Relaxed structures: Pbca HfO2(010) on P-31m CaSb2O6(10-12)

2 cells of HfO2(010) on 1 of CaSb2O6(10-12), with [100] along [1-210]; the film is strained by +4.3% and −0.5% in the plane and −1.4% along its normal. The learned potential PET-MAD placed the film on the substrate, for up to three pairs of terminations. DFT then relaxed up to 6 Å on each side of the interface, with the rest of the substrate held and the rest of the film rigid, and the same atoms of each slab alone.

The interface (9 Ca, 32 Hf, 118 O and 18 Sb atoms), relaxed in r2SCAN+rVV10:
177
Lattice="5.2529 0 0 0 10.3765 0 0 0 53.76" pbc="T T F"
O 0.465 4.649 7.048
O 4.795 1.276 7.215
Sb 0.31 2.856 7.818
O 3.603 6.506 7.824
Ca 5.187 9.666 8.239
O 1.991 2.406 8.426
O 0.934 7.487 8.375
Sb 5.198 5.731 8.662
O 4.58 3.854 9.198
O 3.241 9.002 9.235
Sb 2.6 7.085 9.414
O 1.619 5.382 9.713
O 0.94 0.024 10.14
Ca 2.639 3.29 10.339
O 4.266 6.444 10.323
O 3.605 1.064 10.702
Sb 2.615 9.729 10.996
O 1.91 7.878 11.139
O 0.698 2.525 11.535
Sb 5.244 0.677 11.763
O 4.281 9.319 12.015
O 3.606 4.025 12.337
Ca 5.237 7.164 12.411
O 1.66 0.017 12.632
O 0.966 5.055 12.905
Sb 0 3.338 13.209
O 4.559 1.484 13.436
O 3.32 6.522 13.71
Sb 2.626 4.668 13.938
O 1.66 2.952 14.241
O 0.966 7.99 14.515
Ca 2.626 0.809 14.667
O 4.287 4.005 14.819
O 3.593 9.044 15.093
Sb 2.626 7.327 15.396
O 1.933 5.473 15.624
O 0.694 0.135 15.897
Sb 0 8.657 16.125
O 4.287 6.94 16.428
O 3.593 1.602 16.702
Ca 0 4.798 16.854
O 1.66 7.994 17.006
O 0.966 2.656 17.28
Sb 0 0.939 17.583
O 4.559 9.462 17.811
O 3.32 4.123 18.085
Sb 2.626 2.269 18.312
O 1.66 0.552 18.616
O 0.966 5.591 18.889
Ca 2.626 8.787 19.041
O 4.287 1.606 19.194
O 3.593 6.645 19.467
Sb 2.626 4.928 19.771
O 1.933 3.074 19.998
O 0.694 8.112 20.272
Sb 0 6.258 20.5
O 4.287 4.541 20.803
O 3.579 9.575 21.049
Ca 0.028 2.438 21.275
O 1.656 5.585 21.378
O 0.959 0.27 21.62
Sb 5.245 8.921 21.936
O 4.563 7.059 22.184
O 3.286 1.782 22.432
Sb 2.619 10.278 22.643
O 1.629 8.564 23.015
O 1.068 3.339 23.407
Ca 2.592 6.325 23.452
O 4.294 9.656 23.496
O 3.689 4.266 24.104
Sb 2.71 2.534 24.201
O 1.98 0.668 24.35
O 4.404 2.006 25.041
O 0.635 5.696 25.017
Sb 0.103 3.755 25.116
O 3.561 7.438 25.11
Ca 0.047 0.01 25.423
O 1.779 2.992 25.894
Sb 4.883 6.866 26.26
O 4.66 3.909 26.912
O 0.163 8.598 26.945
O 3.352 0.214 27.515
O 0.688 0.868 27.519
O 0.868 6.086 27.637
O 3.626 6.211 27.614
Hf 2.285 1.531 28.471
Hf 4.936 9.879 28.548
Hf 4.862 4.654 28.673
Hf 2.24 6.873 28.89
O 3.561 3.096 29.449
O 0.962 3.253 29.484
O 3.623 8.295 29.559
O 1.004 8.437 29.585
O 1.064 0.566 29.975
O 3.657 0.59 30.007
O 0.951 5.725 30.108
O 3.55 5.735 30.081
Hf 4.937 2.048 30.862
Hf 2.286 4.197 30.924
Hf 2.349 9.506 30.92
Hf 4.94 7.27 30.953
O 4.247 3.768 31.841
O 1.602 2.496 31.859
O 1.66 7.713 31.857
O 4.267 8.988 31.878
O 4.251 1.194 32.618
O 1.629 10.297 32.645
O 1.643 5.096 32.655
O 4.274 6.392 32.653
Hf 2.308 1.664 33.585
Hf 4.935 4.646 33.585
Hf 2.308 6.852 33.585
Hf 4.935 9.835 33.585
O 0.955 3.088 34.471
O 3.581 3.222 34.471
O 0.955 8.276 34.471
O 3.581 8.41 34.471
O 3.601 0.498 34.949
O 0.974 0.624 34.949
O 3.601 5.687 34.949
O 0.974 5.813 34.949
Hf 4.873 2.05 35.835
Hf 2.247 4.26 35.835
Hf 4.873 7.239 35.835
Hf 2.247 9.448 35.835
O 2.916 2.51 36.77
O 0.287 3.802 36.768
O 2.916 7.698 36.77
O 0.287 8.991 36.768
O 0.289 1.208 37.566
O 2.915 5.104 37.565
O 0.289 6.396 37.566
O 2.915 10.292 37.565
Hf 2.248 1.665 38.5
Hf 4.874 4.646 38.498
Hf 2.248 6.854 38.5
Hf 4.874 9.834 38.498
O 3.602 3.091 39.385
O 0.975 3.22 39.385
O 3.602 8.279 39.385
O 0.975 8.409 39.385
O 0.955 0.495 39.863
O 3.582 0.627 39.862
O 0.955 5.684 39.863
O 3.582 5.815 39.862
Hf 4.936 2.05 40.749
Hf 2.31 4.261 40.749
Hf 4.936 7.239 40.749
Hf 2.31 9.449 40.749
O 1.643 2.503 41.682
O 4.269 3.808 41.684
O 1.643 7.691 41.682
O 4.269 8.996 41.684
O 4.23 1.197 42.484
O 1.604 5.117 42.484
O 4.23 6.385 42.484
O 1.604 10.305 42.484
Hf 2.292 1.616 43.426
Hf 4.92 4.695 43.426
Hf 2.292 6.805 43.426
Hf 4.92 9.883 43.426
O 1 3.134 44.221
O 3.627 3.177 44.221
O 1 8.322 44.221
O 3.627 8.365 44.221
O 3.561 0.47 44.878
O 0.932 0.653 44.878
O 3.561 5.659 44.878
O 0.932 5.842 44.878
Hf 4.824 2.216 45.637
Hf 2.199 4.097 45.637
Hf 4.824 7.404 45.637
Hf 2.199 9.285 45.637
O 3.251 2.806 46.684
O 0.623 3.511 46.681
O 3.251 7.995 46.684
O 0.623 8.699 46.681

The strained slab of Pbca HfO2(010) alone (32 Hf and 64 O atoms), relaxed in r2SCAN+rVV10:
96
Lattice="5.2529 0 0 0 10.3765 0 0 0 33.6" pbc="T T F"
O 3.228 0.178 7.314
O 0.601 0.949 7.314
O 3.228 5.366 7.314
O 0.601 6.137 7.314
Hf 2.205 1.503 8.331
Hf 4.831 4.812 8.331
Hf 2.205 6.691 8.331
Hf 4.831 10.001 8.331
O 3.561 3.062 9.106
O 0.935 3.254 9.106
O 3.561 8.25 9.106
O 0.935 8.442 9.106
O 1.004 0.539 9.754
O 3.63 0.588 9.754
O 1.004 5.728 9.754
O 3.63 5.776 9.754
Hf 4.923 2.1 10.544
Hf 2.296 4.216 10.544
Hf 4.923 7.288 10.544
Hf 2.296 9.404 10.544
O 1.612 2.524 11.488
O 4.239 3.792 11.488
O 1.612 7.712 11.488
O 4.239 8.98 11.488
O 4.28 1.216 12.288
O 1.653 5.099 12.289
O 4.28 6.404 12.288
O 1.653 10.287 12.289
Hf 2.311 1.667 13.218
Hf 4.938 4.649 13.218
Hf 2.311 6.855 13.218
Hf 4.938 9.837 13.218
O 0.957 3.09 14.103
O 3.584 3.224 14.104
O 0.957 8.279 14.103
O 3.584 8.412 14.104
O 3.604 0.501 14.582
O 0.977 0.627 14.582
O 3.604 5.689 14.582
O 0.977 5.815 14.582
Hf 4.876 2.053 15.468
Hf 2.25 4.262 15.467
Hf 4.876 7.241 15.468
Hf 2.25 9.451 15.467
O 2.918 2.512 16.403
O 0.29 3.805 16.401
O 2.918 7.7 16.403
O 0.29 8.993 16.401
O 0.291 1.211 17.198
O 2.918 5.106 17.197
O 0.291 6.399 17.198
O 2.918 10.294 17.197
Hf 2.25 1.668 18.133
Hf 4.877 4.648 18.131
Hf 2.25 6.856 18.133
Hf 4.877 9.836 18.131
O 3.605 3.093 19.018
O 0.978 3.223 19.018
O 3.605 8.281 19.018
O 0.978 8.411 19.018
O 0.958 0.498 19.496
O 3.584 0.63 19.495
O 0.958 5.686 19.496
O 3.584 5.818 19.495
Hf 4.939 2.053 20.382
Hf 2.313 4.263 20.382
Hf 4.939 7.241 20.382
Hf 2.313 9.451 20.382
O 1.645 2.506 21.315
O 4.271 3.81 21.316
O 1.645 7.694 21.315
O 4.271 8.998 21.316
O 4.232 1.199 22.117
O 1.607 5.119 22.117
O 4.232 6.387 22.117
O 1.607 10.307 22.117
Hf 2.295 1.619 23.059
Hf 4.923 4.697 23.059
Hf 2.295 6.807 23.059
Hf 4.923 9.886 23.059
O 1.003 3.136 23.854
O 3.63 3.18 23.854
O 1.003 8.325 23.854
O 3.63 8.368 23.854
O 3.564 0.473 24.511
O 0.935 0.656 24.51
O 3.564 5.661 24.511
O 0.935 5.844 24.51
Hf 4.827 2.219 25.27
Hf 2.201 4.099 25.269
Hf 4.827 7.407 25.27
Hf 2.201 9.287 25.269
O 3.254 2.809 26.317
O 0.626 3.513 26.313
O 3.254 7.997 26.317
O 0.626 8.701 26.313
